Relaxed crystal structures

Cu2Au6Al (P42/mnm), relaxed in r2SCAN:
{"group": "P4_2/mnm", "cell": {"a": 8.222, "c": 4.212}, "sites": [["Cu", "4f", 0.3069, 0.3069, 0], ["Au", "4g", 0.3676, 0.6324, 0], ["Au", "8i", 0.0205, 0.6787, 0], ["Al", "2a", 0, 0, 0]]}

CsRbAu2 (I41/acd), relaxed in r2SCAN:
{"group": "I4_1/acd", "origin": 2, "cell": {"a": 11.328, "c": 18.202}, "sites": [["Cs", "16e", 0.3684, 0, 0.25], ["Rb", "16f", 0.3686, 0.6186, 0.125], ["Au", "32g", 0.0655, 0.1376, 0.9309]]}

Cs5PtAu3 (P63/mmc), relaxed in r2SCAN:
{"group": "P6_3/mmc", "cell": {"a": 5.909, "c": 23.414}, "sites": [["Cs", "4e", 0, 0, 0.1609], ["Cs", "4f", "1/3", "2/3", 0.0574], ["Cs", "2d", "1/3", "2/3", 0.75], ["Au", "2a", 0, 0, 0], ["Au", "4f", "1/3", "2/3", 0.9021], ["Pt", "2c", "1/3", "2/3", 0.25]]}

Cs2Au3SnBi (R3m), relaxed in r2SCAN:
{"group": "R3m", "cell": {"a": 6.998, "c": 19.06}, "sites": [["Cs", "3a", 0, 0, 0.1], ["Cs", "3a", 0, 0, 0.8625], ["Au", "9b", 0.4748, 0.5252, -0.0409], ["Bi", "3a", 0, 0, 0.4084], ["Sn", "3a", 0, 0, 0.5647]]}

Cs3Au3Bi2 (C2/m), relaxed in r2SCAN:
{"group": "C2/m", "cell": {"a": 21.62, "b": 7.316, "c": 8.97, "beta": 105.51}, "sites": [["Cs", "4i", 0.7196, 0, 0.8164], ["Cs", "4i", 0.8844, 0, 0.6101], ["Cs", "4i", 0.5026, 0, 0.7806], ["Au", "4i", 0.2002, 0, 0.775], ["Au", "8j", 0.373, 0.2425, 0.9417], ["Bi", "4i", 0.3175, 0, 0.7085], ["Bi", "4i", 0.0813, 0, 0.8312]]}

Cs3Au3Bi2 (P21/m), relaxed in r2SCAN:
{"group": "P2_1/m", "cell": {"a": 11.901, "b": 7.367, "c": 8.224, "beta": 111.55}, "sites": [["Cs", "2e", 0.8595, 0.75, 0.2247], ["Cs", "2e", 0.2728, 0.75, 0.1768], ["Cs", "2e", 0.3714, 0.25, 0.5587], ["Au", "2a", 0, 0, 0], ["Au", "2b", 0.5, 0, 0], ["Au", "2e", 0.8083, 0.25, 0.2817], ["Bi", "2e", 0.0357, 0.25, 0.2632], ["Bi", "2e", 0.5723, 0.25, 0.2645]]}

Cs2KAu3Bi2 (P21/m), relaxed in r2SCAN:
{"group": "P2_1/m", "cell": {"a": 11.493, "b": 7.093, "c": 8.097, "beta": 111.6}, "sites": [["Cs", "2e", 0.838, 0.75, 0.2059], ["Cs", "2e", 0.2757, 0.75, 0.1817], ["K", "2e", 0.3737, 0.25, 0.5628], ["Au", "2a", 0, 0, 0], ["Au", "2b", 0.5, 0, 0], ["Au", "2e", 0.8128, 0.25, 0.3009], ["Bi", "2e", 0.0471, 0.25, 0.2776], ["Bi", "2e", 0.5665, 0.25, 0.2779]]}
